Relaxed surfaces of Te5Ca7As4Cd4 (R-3m)

Miller indices refer to the conventional cell with roughly a = 4.4 Å, c = 98.0 Å. A slab's termination, or an adsorbate's site, needn't be the most stable one. Unless it was free, the lattice is the bulk crystal's, which may come from another functional.

A (1 0 -1 16) slab (16 As, 28 Ca, 16 Cd and 20 Te atoms), relaxed in r2SCAN+rVV10:
80
Lattice="4.4307 0 0 0 38.5625 0 0 0 26.969" pbc="T T F"
Cd 0 9.992 8.009
As 2.215 11.451 8.041
Cd 2.215 31.519 8.135
Te 2.215 15.745 8.228
As 0 32.978 8.165
Ca 0 13.52 8.39
Te 2.215 20.224 8.442
Te 0 37.275 8.351
Ca 0 17.968 8.533
Ca 2.215 35.049 8.515
Te 0 3.193 8.568
Ca 2.215 0.935 8.66
Te 2.215 24.712 8.698
Ca 0 22.451 8.783
Ca 2.215 5.416 8.923
As 0 7.504 8.938
Ca 0 26.937 9.05
As 2.215 29.029 9.06
Cd 2.215 8.83 9.757
Cd 0 30.354 9.88
Cd 2.215 11.91 10.706
Cd 0 33.439 10.83
As 0 13.403 11.348
Ca 2.215 15.504 11.441
As 2.215 34.932 11.472
Te 0 17.767 11.615
Ca 2.215 20.019 11.645
Ca 0 37.032 11.565
Te 2.215 0.733 11.74
Ca 0 2.986 11.775
Te 0 22.262 11.877
Ca 2.215 24.515 11.905
Te 2.215 5.224 12.012
Ca 0 7.489 12.079
Te 0 26.752 12.14
Ca 2.215 29.018 12.204
As 2.215 9.58 12.334
As 0 31.109 12.456
Cd 0 11.038 12.863
Cd 2.215 32.567 12.988
Cd 0 14.014 13.981
Cd 2.215 35.542 14.106
As 2.215 15.472 14.513
As 0 37 14.635
Ca 0 17.563 14.765
Te 2.215 19.829 14.829
Ca 2.215 0.529 14.89
Te 0 2.793 14.957
Ca 0 22.065 15.064
Te 2.215 24.319 15.092
Ca 2.215 5.032 15.194
Te 0 7.285 15.229
Ca 0 26.561 15.324
Ca 2.215 9.548 15.404
Te 2.215 28.813 15.354
As 0 11.648 15.497
Ca 0 31.077 15.528
As 2.215 33.177 15.621
Cd 2.215 13.142 16.139
Cd 0 34.67 16.263
Cd 2.215 16.226 17.089
Cd 0 37.751 17.212
As 0 17.551 17.909
Ca 2.215 19.643 17.919
As 2.215 0.514 18.032
Ca 0 2.601 18.046
Ca 2.215 24.129 18.186
Ca 0 7.083 18.309
Te 0 21.869 18.271
Te 2.215 4.825 18.401
Ca 2.215 28.612 18.436
Ca 0 11.532 18.454
Te 0 26.356 18.528
Te 2.215 9.305 18.618
Ca 2.215 33.06 18.579
Te 0 30.835 18.741
As 2.215 13.602 18.804
Cd 0 15.062 18.834
As 0 35.13 18.928
Cd 2.215 36.589 18.96

A (0001) slab (4 As, 7 Ca, 4 Cd and 5 Te atoms), relaxed in r2SCAN+rVV10 with the first 14 atoms held:
20
Lattice="4.4307 0 0 -2.2154 3.8371 0 0 0 45.8053" pbc="T T F"
Te 0 0 11.958
Ca 0 2.558 13.807
Te 2.215 1.279 15.658
Ca 0 0 17.509
Te 0 2.558 19.358
Ca 2.215 1.279 21.21
As 0 0 22.88
Cd 0 2.558 23.806
Cd 0 0 25.705
As 0 2.558 26.631
Ca 2.215 1.279 28.302
Te 0 0 30.152
Ca 0 2.558 32
Te 2.215 1.279 33.849
Cd 0 0 7.733
As 0 2.558 8.346
Ca 2.215 1.279 10.109
Ca 0 0 35.699
As 0 2.558 37.463
Cd 2.215 1.279 38.075

A (1 0 -1 22) slab (16 As, 28 Ca, 16 Cd and 20 Te atoms), relaxed in r2SCAN+rVV10:
80
Lattice="4.4307 0 0 0 43.1284 0 0 0 25.4131" pbc="T T F"
As 0 11.817 7.528
As 0 31.149 7.728
Te 0 7.486 7.768
Ca 2.215 9.768 7.763
Cd 2.215 13.088 7.977
Te 0 26.818 8.001
Ca 2.215 29.109 7.973
Te 0 3.031 8.199
Ca 2.215 5.303 8.182
Cd 2.215 32.424 8.177
Te 0 22.393 8.441
Ca 2.215 24.654 8.429
Ca 2.215 0.858 8.631
Te 0 41.73 8.636
As 0 18.136 8.862
Ca 2.215 20.245 8.891
Cd 2.215 16.703 8.998
As 0 37.471 9.059
Ca 2.215 39.579 9.088
Cd 2.215 36.039 9.192
As 2.215 14.417 10.391
Ca 0 12.197 10.51
As 2.215 33.752 10.586
Ca 0 31.533 10.712
Te 2.215 10.011 10.887
Cd 0 15.823 10.946
Ca 0 7.783 10.954
Te 2.215 29.343 11.089
Cd 0 35.16 11.141
Ca 0 27.122 11.181
Te 2.215 5.562 11.271
Ca 0 3.334 11.39
Cd 0 18.976 11.442
Te 2.215 24.867 11.533
Ca 0 22.64 11.632
Cd 0 38.313 11.638
Te 2.215 1.075 11.73
As 2.215 20.525 11.84
Ca 0 41.976 11.831
As 2.215 39.862 12.035
As 0 16.922 13.378
Ca 2.215 14.807 13.582
As 0 36.259 13.573
Te 0 12.58 13.684
Cd 2.215 18.471 13.775
Ca 2.215 34.143 13.782
Te 0 31.917 13.88
Ca 2.215 10.321 14.024
Cd 2.215 37.807 13.971
Te 0 8.094 14.142
Ca 2.215 29.662 14.232
Cd 2.215 21.624 14.272
Te 0 27.44 14.324
Te 0 3.644 14.526
Ca 2.215 5.872 14.46
Cd 2.215 40.961 14.468
Ca 2.215 25.25 14.701
As 0 23.032 14.827
Ca 2.215 1.458 14.903
As 0 42.367 15.022
Cd 0 20.745 16.221
Ca 0 17.205 16.325
As 2.215 19.313 16.354
Cd 0 40.08 16.415
Ca 0 36.539 16.522
As 2.215 38.648 16.551
Ca 0 12.797 16.783
Te 2.215 15.054 16.777
Ca 0 32.129 16.984
Te 2.215 34.391 16.972
Ca 0 8.352 17.231
Te 2.215 10.625 17.215
Cd 0 24.36 17.236
Cd 0 0.567 17.436
Ca 0 27.674 17.44
Te 2.215 29.965 17.412
Te 2.215 6.169 17.645
Ca 0 3.888 17.65
As 2.215 25.635 17.685
As 2.215 1.838 17.885

A (1 0 -1 10) slab (24 As, 42 Ca, 24 Cd and 30 Te atoms), relaxed in r2SCAN+rVV10 with the first 44 atoms held:
120
Lattice="8.8614 0 0 0 35.0978 0 0 0 25.7398" pbc="T T F"
Te 2.215 1.398 11.083
Te 6.646 1.398 11.083
Ca 0 18.947 11.083
Ca 4.431 18.947 11.083
Ca 0 3.588 11.6
Ca 4.431 3.588 11.6
Te 2.215 21.134 11.601
Te 6.646 21.134 11.601
Cd 2.215 27.976 11.67
Cd 6.646 27.976 11.67
Te 2.215 5.776 12.117
Te 6.646 5.776 12.117
Ca 0 23.324 12.117
Ca 4.431 23.324 12.117
Cd 2.215 12.619 12.186
Cd 6.646 12.619 12.186
As 0 29.305 12.524
As 4.431 29.305 12.524
Ca 0 7.966 12.633
Ca 4.431 7.966 12.633
As 2.215 25.345 12.7
As 6.646 25.345 12.7
As 0 13.947 13.04
As 4.431 13.947 13.04
Ca 2.215 31.326 13.106
Ca 6.646 31.326 13.106
As 2.215 9.988 13.216
As 6.646 9.988 13.216
Ca 2.215 15.969 13.622
Ca 6.646 15.969 13.622
Cd 0 26.674 13.554
Cd 4.431 26.674 13.554
Te 0 33.517 13.623
Te 4.431 33.517 13.623
Ca 2.215 0.607 14.14
Ca 6.646 0.607 14.14
Cd 0 11.317 14.069
Cd 4.431 11.317 14.069
Te 0 18.158 14.139
Te 4.431 18.158 14.139
Te 0 2.797 14.657
Te 4.431 2.797 14.657
Ca 2.215 20.346 14.657
Ca 6.646 20.346 14.657
Te 0.007 0.297 7.327
Ca 2.214 18.117 7.723
Te 4.475 19.887 7.962
Te 8.817 19.89 7.974
Ca 1.973 2.378 8.156
Ca 6.888 2.367 8.154
Te 4.436 4.31 8.387
Te 8.854 4.629 8.487
Ca 6.643 21.947 8.611
Ca 2.218 21.955 8.606
Cd 4.433 26.601 8.615
Cd 8.86 26.605 8.6
As 4.432 23.984 9.039
As 8.86 23.987 9.011
As 2.214 28.02 8.951
As 6.648 28.024 8.951
Ca 6.587 6.613 9.142
Cd 0.023 11.204 9.092
Cd 4.406 11.22 9.099
Ca 2.272 6.596 9.165
As 6.647 12.591 9.444
As 2.214 12.657 9.445
As 4.43 8.604 9.527
As 8.861 8.587 9.506
Ca 0.001 29.975 9.639
Ca 4.431 29.953 9.638
Cd 2.209 25.128 10.041
Cd 6.653 25.125 10.043
Te 2.24 32.132 9.991
Te 6.623 32.13 9.987
Ca 4.504 14.546 10.193
Ca 8.788 14.542 10.192
Ca -0.001 34.3 10.237
Te 2.215 16.708 10.415
Te 6.647 16.743 10.524
Cd 2.201 9.744 10.576
Cd 6.66 9.768 10.566
Ca 4.433 34.186 10.659
Ca 6.643 5.107 15.081
Te 0 22.55 15.216
Cd 0.015 29.531 15.174
Cd 4.418 29.542 15.163
Te 4.43 22.584 15.324
Ca 2.216 4.993 15.502
Ca 6.72 24.748 15.547
Ca 2.142 24.751 15.548
Te 8.837 7.161 15.748
Cd 4.437 14.165 15.699
Cd 8.855 14.168 15.697
Te 4.454 7.163 15.753
Ca 2.215 9.317 16.102
Ca 6.646 9.341 16.101
As 2.221 30.705 16.234
As 6.644 30.689 16.213
As 4.43 26.631 16.297
As 0.001 26.707 16.294
Cd 2.243 28.088 16.648
Cd 6.62 28.073 16.641
Ca 4.49 32.683 16.6
Ca 8.805 32.693 16.573
As 2.214 15.311 16.699
As 6.647 15.303 16.731
As 0.003 11.269 16.789
As 4.427 11.273 16.788
Cd 2.213 12.693 17.125
Cd 6.648 12.686 17.141
Ca 0.003 17.346 17.129
Ca 4.428 17.337 17.134
Te 2.22 34.663 17.253
Te 6.642 34.982 17.353
Ca 0.242 1.818 17.584
Ca 4.188 1.827 17.585
Te 2.171 19.406 17.778
Te 6.69 19.403 17.765
Ca 4.432 21.176 18.016
Te 2.21 3.898 18.412
